Computed properties of FrTl2NbSe3S (Cm)

FrTl2NbSe3S was derived from FrTl2NbS4 (I-42m; itself a constructed crystal) by replacing 75% of the S by Se in an ordered pattern.

Method
The DFT code relaxed the cell in r2SCAN, with the DFT code's soft PAW datasets, plane waves to 500 eV, Gaussian smearing of 0.02 eV. That geometry also served for the hybrid HSE06. A copy was also relaxed with PBEsol.

Computing times, on virtual CPUs of a shared AMD EPYC server
Method | k-points | One run
r2SCAN | 5×5×5 | 2.8 min on 1 CPU
PBEsol | 5×5×5 | 1.9 min on 1 CPU
HSE06 | 3×3×3 | 72 s on 2 CPUs
One run is the wall time to compute the 8-atom cell from scratch, at fixed geometry with those k-points, plus any analysis of its bands, orbitals and charges, which differs between methods.

Spin-orbit coupling is left out of the properties listed below, though the crystal holds Tl. The formation energy's elemental references include the S8 molecule.

Structure
data_FrTl2NbSe3S
_symmetry_space_group_name_H-M 'Cm'
_symmetry_Int_Tables_number 8
_cell_length_a 8.847
_cell_length_b 11.717
_cell_length_c 6.858
_cell_angle_alpha 90
_cell_angle_beta 128.77
_cell_angle_gamma 90
loop_
_atom_site_label
_atom_site_fract_x
_atom_site_fract_y
_atom_site_fract_z
Se1 0.4605 0 0.6364
Se2 0.3449 0.1779 0.0059
S1 0.8029 0 0.3458
Nb1 0.4858 0 0.0062
Tl1 0.2905 0.2519 0.4996
Fr1 0.9802 0 0.0007

Properties
Property | r2SCAN | HSE06 | PBEsol
Band gap (eV) | 2.30 | 2.73 | 1.81
Formation energy (eV/atom) | −0.941 | n/a | −0.728
Volume per atom (Å³) | 34.64 | n/a | 32.51
Bulk modulus (GPa) | n/a | n/a | 19
Harmonic-mean electron mass (m_e) | 0.792 | n/a | n/a
Harmonic-mean hole mass (m_e) | 0.67 | n/a | 0.55

In r2SCAN the gap is direct; the valence edge is mainly Se p; the conduction edge is mainly Nb d and Tl p.

Stability
At 0 K, r2SCAN finds a vibration that is very soft or unstable. Its r2SCAN energy of mixing from FrTl2NbS4 and FrTl2NbSe4 in the I-42m structure is −4 meV/atom.